Relaxed structures from a DFT study of these cases:
- tricarbonyl(trimethylenemethane)ruthenium adsorbed on a full inhibitor layer of tris(dimethylamino)(methyl)silane (bound by SiMe(NMe2)3 + H* → SiC5H15N2* + C2H7N; 1.4 per nm²) on amorphous SiO2 with 4.1 OH per nm²
- the reaction O-H* + Ru(tmm)(CO)3 → O-Ru(CO)3(tmm·H)* (Ru(tmm)(CO)3 = tricarbonyl(trimethylenemethane)ruthenium) at a full inhibitor layer of tris(dimethylamino)(methyl)silane (bound by SiMe(NMe2)3 + H* → SiC5H15N2* + C2H7N; 1.4 per nm²) on amorphous SiO2 with 4.1 OH per nm²
- the reaction Ru(tmm)(CO)3 → Ru(tmm)(CO)2* + CO (Ru(tmm)(CO)3 = tricarbonyl(trimethylenemethane)ruthenium) at a full inhibitor layer of tris(dimethylamino)(methyl)silane (bound by SiMe(NMe2)3 + H* → SiC5H15N2* + C2H7N; 1.4 per nm²) on amorphous SiO2 with 4.1 OH per nm²
- the reaction [C5H15N2Si]* + Ru(tmm)(CO)3 → [C5H15N2Si]Ru(tmm)(CO)2* + CO (Ru(tmm)(CO)3 = tricarbonyl(trimethylenemethane)ruthenium) at a full inhibitor layer of tris(dimethylamino)(methyl)silane (bound by SiMe(NMe2)3 + H* → SiC5H15N2* + C2H7N; 1.4 per nm²) on amorphous SiO2 with 4.1 OH per nm²
- tricarbonyl(trimethylenemethane)ruthenium adsorbed on a full inhibitor layer of tris(dimethylamino)(methyl)silane (bound by SiMe(NMe2)3 + H* → SiC5H15N2* + C2H7N; 1.4 per nm²), less one molecule per cell, on amorphous SiO2 with 4.1 OH per nm²
- the reaction O-H* + Ru(tmm)(CO)3 → O-Ru(CO)3(tmm·H)* (Ru(tmm)(CO)3 = tricarbonyl(trimethylenemethane)ruthenium) at a full inhibitor layer of tris(dimethylamino)(methyl)silane (bound by SiMe(NMe2)3 + H* → SiC5H15N2* + C2H7N; 1.4 per nm²), less one molecule per cell, on amorphous SiO2 with 4.1 OH per nm²
- the reaction Ru(tmm)(CO)3 → Ru(tmm)(CO)2* + CO (Ru(tmm)(CO)3 = tricarbonyl(trimethylenemethane)ruthenium) at a full inhibitor layer of tris(dimethylamino)(methyl)silane (bound by SiMe(NMe2)3 + H* → SiC5H15N2* + C2H7N; 1.4 per nm²), less one molecule per cell, on amorphous SiO2 with 4.1 OH per nm²
- the reaction [C5H15N2Si]* + Ru(tmm)(CO)3 → [C5H15N2Si]Ru(tmm)(CO)2* + CO (Ru(tmm)(CO)3 = tricarbonyl(trimethylenemethane)ruthenium) at a full inhibitor layer of tris(dimethylamino)(methyl)silane (bound by SiMe(NMe2)3 + H* → SiC5H15N2* + C2H7N; 1.4 per nm²), less one molecule per cell, on amorphous SiO2 with 4.1 OH per nm²

They can include metastable forms and reference structures, such as a clean host or a free molecule. Learned potentials proposed many of the starting structures, and made any amorphous part.

A slab (C5H26N2O60Si30), relaxed in r2SCAN+rVV10 with the first 34 atoms held:
123
Lattice="12.0481 0 0 -0.1842 12.0409 0 0 0 27.5" pbc="T T F"
H 6.495 8.504 6
H 1.397 2.37 6.221
H 5.891 4.253 6.189
H 11.44 11.547 6.235
O 0.269 11.591 6.618
O 0.771 2.226 6.933
O 8.161 3.645 7.092
H 10.633 4.226 7.212
Si 6.606 3.958 7.436
Si 6.571 8.685 7.449
Si 0.771 0.764 7.654
O 7.192 10.182 7.743
H 2.94 4.14 7.884
Si 9.444 3.98 8.027
O 5.941 2.668 8.148
O 7.549 7.546 8.092
O 5.076 8.57 8.086
O 2.237 0.405 8.21
O 6.488 5.182 8.481
O 9.145 0.083 8.704
O 11.695 0.874 8.784
O 9.067 5.368 8.81
O 3.884 10.753 8.875
O 9.703 2.679 8.951
Si 7.654 6.183 8.968
Si 7.948 10.878 9
Si 3.326 0.06 9.347
Si 10.2 1.178 9.301
Si 4.285 9.267 9.312
O 8.806 9.659 9.647
O 2.968 8.441 9.835
O 6.863 11.426 10.101
O 5.329 9.28 10.562
O 2.308 11.819 10.685
Si 3.023 4.292 9.321
O 3.035 5.889 9.446
O 4.472 1.162 9.66
Si 5.363 2.513 9.663
O 4.387 3.745 9.992
O 1.81 3.57 10.117
O 7.336 6.418 10.541
Si 2.852 7.014 10.558
O 6.537 2.622 10.786
O 10.354 1.105 10.903
O 1.401 6.765 11.236
Si 9.175 9.499 11.225
O 11.755 3.276 11.539
O 10.64 10.063 11.524
Si 1.324 3.299 11.641
O 4.128 7.027 11.575
O 9.05 3.203 11.727
O 9.019 7.977 11.699
Si 7.085 11.51 11.71
Si 10.459 2.388 11.896
Si 4.972 8.388 11.912
O 7.966 0.875 12.041
Si 7.625 2.452 11.973
Si 7.697 7.08 11.967
Si 1.99 0.271 12.134
O 8.12 10.35 12.109
O 1.97 1.905 12.196
O 0.301 11.82 12.371
O 6.408 7.941 12.509
O 1.767 4.558 12.591
Si 1.177 6.083 12.697
O 5.822 11.398 12.723
Si 11.385 10.625 12.841
O 4.009 9.238 12.89
O 8.063 6.05 13.154
O 11.715 6.023 13.284
O 2.712 11.572 13.259
O 10.684 1.893 13.408
O 0.169 9.36 13.397
O 7.141 2.826 13.474
O 1.908 7.174 13.671
O 10.346 11.301 13.91
Si 3.323 10.239 13.966
Si 1.072 8.412 14.358
Si 5.873 11.392 14.376
Si 10.282 0.773 14.495
Si 8.413 6.467 14.701
O 8.711 0.995 14.829
H 2.942 1.904 14.798
Si 7.37 1.941 14.838
H 1.363 2.702 14.846
H 7.622 8.662 14.808
H 7.974 10.746 14.777
O 6.165 0.86 14.931
Si 11.471 6.166 14.918
O 8.374 8.059 14.908
O 2.237 9.43 14.875
O 7.072 10.431 14.909
O 4.508 10.748 14.936
O 9.884 6.001 15.155
O 0.02 7.655 15.343
C 2.202 2.368 15.457
H 6.454 5.769 15.517
O 0.264 5.071 15.712
O 7.391 5.622 15.673
O 11.156 0.98 15.808
H 2.66 3.264 15.901
H 7.432 3.875 15.977
O 7.36 2.911 16.111
H -0.034 4.244 16.198
H 3.589 0.39 16.541
N 1.762 1.419 16.467
Si 0.146 1.416 16.992
H 9.675 2.817 16.96
C 2.867 0.853 17.219
N 11.727 3.062 17.395
C 10.312 3.309 17.691
H 10.104 4.383 17.651
H 3.406 1.618 17.798
H 2.517 0.086 17.909
H -0.009 11.269 18.137
H 1.585 3.493 18.185
C 11.952 0.25 18.41
C 0.535 3.677 18.417
H 0.377 4.758 18.429
H 10.898 0.242 18.697
H 10.032 2.95 18.69
H 0.488 0.531 19.288
H 0.322 3.288 19.421

A slab (C12H32N2O63RuSi30), relaxed in r2SCAN+rVV10 with the first 34 atoms held:
140
Lattice="12.0481 0 0 -0.1842 12.0409 0 0 0 27.5" pbc="T T F"
H 6.495 8.504 6
H 1.397 2.37 6.221
H 5.891 4.253 6.189
H 11.44 11.547 6.235
O 0.269 11.591 6.618
O 0.771 2.226 6.933
O 8.161 3.645 7.092
H 10.633 4.226 7.212
Si 6.606 3.958 7.436
Si 6.571 8.685 7.449
Si 0.771 0.764 7.654
O 7.192 10.182 7.743
H 2.94 4.14 7.884
Si 9.444 3.98 8.027
O 5.941 2.668 8.148
O 7.549 7.546 8.092
O 5.076 8.57 8.086
O 2.237 0.405 8.21
O 6.488 5.182 8.481
O 9.145 0.083 8.704
O 11.695 0.874 8.784
O 9.067 5.368 8.81
O 3.884 10.753 8.875
O 9.703 2.679 8.951
Si 7.654 6.183 8.968
Si 7.948 10.878 9
Si 3.326 0.06 9.347
Si 10.2 1.178 9.301
Si 4.285 9.267 9.312
O 8.806 9.659 9.647
O 2.968 8.441 9.835
O 6.863 11.426 10.101
O 5.329 9.28 10.562
O 2.308 11.819 10.685
Si 3.02 4.29 9.324
O 3.037 5.888 9.439
O 4.473 1.161 9.66
Si 5.364 2.512 9.662
O 4.384 3.741 9.995
O 1.806 3.583 10.135
O 7.35 6.412 10.548
Si 2.86 7.012 10.552
O 6.55 2.628 10.77
O 10.359 1.101 10.905
O 1.407 6.768 11.23
Si 9.179 9.497 11.222
O 10.649 10.066 11.491
O 11.765 3.252 11.581
O 4.136 7.023 11.565
O 9.067 3.193 11.74
Si 1.333 3.301 11.662
O 9.026 7.977 11.712
Si 7.089 11.507 11.708
Si 10.466 2.364 11.925
Si 4.978 8.382 11.909
O 7.971 0.874 12.025
Si 7.633 2.45 11.96
Si 7.701 7.078 11.976
Si 1.999 0.284 12.133
O 8.127 10.349 12.107
O 2.005 1.918 12.211
O 0.295 11.866 12.361
O 6.416 7.949 12.503
O 1.756 4.572 12.607
Si 1.176 6.098 12.692
O 5.828 11.398 12.722
Si 11.391 10.648 12.8
O 4.012 9.235 12.879
O 8.058 6.063 13.184
O 11.701 6.061 13.258
O 0.228 9.405 13.329
O 2.713 11.57 13.252
O 10.672 1.861 13.441
O 7.128 2.825 13.449
O 1.896 7.187 13.673
O 10.324 11.273 13.869
Si 3.34 10.242 13.953
C 4.434 4.175 14.136
O 4.667 5.276 14.084
Si 1.086 8.459 14.324
Si 5.871 11.403 14.376
Si 10.234 0.724 14.503
Si 8.388 6.503 14.722
O 8.66 0.97 14.8
H 1.126 1.651 14.844
Si 7.341 1.946 14.818
H 7.571 8.683 14.842
H 7.969 10.752 14.786
O 6.127 0.874 14.92
Si 11.458 6.286 14.871
O 2.259 9.438 14.87
O 7.065 10.445 14.921
O 4.512 10.746 14.932
O 8.324 8.086 14.975
O 9.892 6.089 15.146
O -0.018 7.774 15.305
H 2.581 2.393 15.535
O 0.296 5.172 15.626
C 1.533 2.166 15.721
O 7.343 5.654 15.661
O 11.07 0.828 15.849
H 1.265 11.549 15.8
H 0.992 3.099 15.853
H 7.315 3.9 15.888
O 7.345 2.941 16.066
H 3.036 0.171 16.226
H 10.494 3.387 16.262
H 7.184 6.027 16.532
C 2.022 0.007 16.592
H 4.523 2.31 16.579
H 0.543 5.293 16.553
N 1.41 1.31 16.927
Si 11.718 1.06 17.342
C 10.305 3.466 17.332
H 4.479 3.965 17.374
C 4.341 2.894 17.475
H 9.223 3.495 17.487
H 1.884 11.402 17.465
H 10.728 4.417 17.677
H 11.578 10.679 17.699
H 4.475 0.269 17.965
N 10.883 2.348 18.053
C 11.37 11.545 18.331
O 1.112 4.948 18.391
C 1.593 3.892 18.484
Ru 2.523 2.289 18.65
C 4.594 2.287 18.741
H 10.34 11.455 18.685
C 4.298 0.895 18.832
H -0.02 11.495 19.198
C 10.632 2.435 19.481
H 9.559 2.574 19.66
H 4.387 0.408 19.796
H 4.269 4.14 19.829
C 4.164 3.063 19.87
H 11.165 3.281 19.934
H 10.946 1.53 19.995
C 1.624 1.562 20.133
H 4.233 2.625 20.858
O 1.23 1.15 21.137

A slab (C11H32N2O62RuSi30), relaxed in r2SCAN+rVV10 with the first 34 atoms held:
138
Lattice="12.0481 0 0 -0.1842 12.0409 0 0 0 27.5" pbc="T T F"
H 6.495 8.504 6
H 1.397 2.37 6.221
H 5.891 4.253 6.189
H 11.44 11.547 6.235
O 0.269 11.591 6.618
O 0.771 2.226 6.933
O 8.161 3.645 7.092
H 10.633 4.226 7.212
Si 6.606 3.958 7.436
Si 6.571 8.685 7.449
Si 0.771 0.764 7.654
O 7.192 10.182 7.743
H 2.94 4.14 7.884
Si 9.444 3.98 8.027
O 5.941 2.668 8.148
O 7.549 7.546 8.092
O 5.076 8.57 8.086
O 2.237 0.405 8.21
O 6.488 5.182 8.481
O 9.145 0.083 8.704
O 11.695 0.874 8.784
O 9.067 5.368 8.81
O 3.884 10.753 8.875
O 9.703 2.679 8.951
Si 7.654 6.183 8.968
Si 7.948 10.878 9
Si 3.326 0.06 9.347
Si 10.2 1.178 9.301
Si 4.285 9.267 9.312
O 8.806 9.659 9.647
O 2.968 8.441 9.835
O 6.863 11.426 10.101
O 5.329 9.28 10.562
O 2.308 11.819 10.685
Si 3.021 4.293 9.325
O 3.04 5.89 9.442
O 4.473 1.161 9.661
Si 5.364 2.512 9.662
O 4.384 3.74 9.993
O 1.805 3.59 10.137
O 7.348 6.417 10.546
Si 2.86 7.013 10.557
O 6.55 2.626 10.771
O 10.358 1.102 10.905
O 1.411 6.765 11.241
Si 9.178 9.5 11.222
O 10.647 10.073 11.493
O 11.766 3.251 11.583
O 4.136 7.025 11.572
O 9.065 3.194 11.742
Si 1.334 3.304 11.664
O 9.027 7.979 11.711
Si 7.089 11.51 11.708
Si 10.465 2.365 11.925
Si 4.979 8.385 11.91
O 7.974 0.875 12.025
Si 7.631 2.451 11.963
Si 7.701 7.082 11.973
Si 2 0.286 12.131
O 8.125 10.35 12.108
O 2.01 1.919 12.207
O 0.295 11.87 12.36
O 6.417 7.953 12.504
O 1.758 4.567 12.618
Si 1.179 6.093 12.704
O 5.827 11.404 12.722
Si 11.394 10.649 12.8
O 4.012 9.239 12.88
O 8.056 6.064 13.178
O 11.703 6.056 13.269
O 0.235 9.406 13.318
O 2.714 11.573 13.251
O 10.671 1.861 13.441
O 7.124 2.817 13.453
O 1.896 7.186 13.685
O 10.337 11.273 13.88
Si 3.339 10.245 13.953
Si 1.084 8.461 14.324
Si 5.872 11.407 14.375
Si 10.246 0.726 14.51
Si 8.371 6.505 14.718
O 8.669 0.96 14.807
H 1.105 1.657 14.755
Si 7.355 1.942 14.822
H 7.555 8.686 14.839
H 7.969 10.751 14.783
O 6.132 0.877 14.925
Si 11.443 6.294 14.878
O 2.256 9.442 14.87
O 7.065 10.447 14.918
O 4.513 10.75 14.931
O 8.306 8.087 14.973
O 9.875 6.098 15.145
O -0.031 7.786 15.3
H 2.559 2.465 15.368
C 1.525 2.216 15.598
O 7.313 5.653 15.641
H 0.964 3.139 15.715
O 0.267 5.187 15.656
H 1.362 11.597 15.784
O 11.09 0.845 15.851
H 7.298 3.892 15.889
H 3.116 0.299 16.132
O 7.382 2.937 16.068
H 4.472 2.735 16.304
H 10.441 3.389 16.294
C 2.122 0.111 16.535
H 7.143 6.018 16.513
H 0.487 5.314 16.589
N 1.469 1.402 16.837
H 4.304 4.362 17.143
C 4.284 3.28 17.223
Si 11.798 1.103 17.313
C 10.288 3.451 17.371
H 2.037 11.546 17.433
H 4.719 0.672 17.622
H 9.213 3.414 17.565
H 10.666 4.424 17.706
H 11.768 10.725 17.685
N 10.961 2.368 18.062
C 11.53 11.588 18.311
C 1.554 3.992 18.446
O 1.007 5.02 18.431
C 4.535 1.254 18.518
Ru 2.616 2.468 18.493
C 4.68 2.67 18.452
H 10.507 11.46 18.673
H 0.147 11.571 19.174
H 4.734 0.756 19.46
C 10.778 2.443 19.501
C 4.248 3.371 19.629
H 4.243 4.455 19.615
H 9.709 2.511 19.738
H 11.274 3.325 19.925
C 1.868 1.63 20
H 11.179 1.563 19.999
H 4.424 2.919 20.597
O 1.551 1.161 21.007
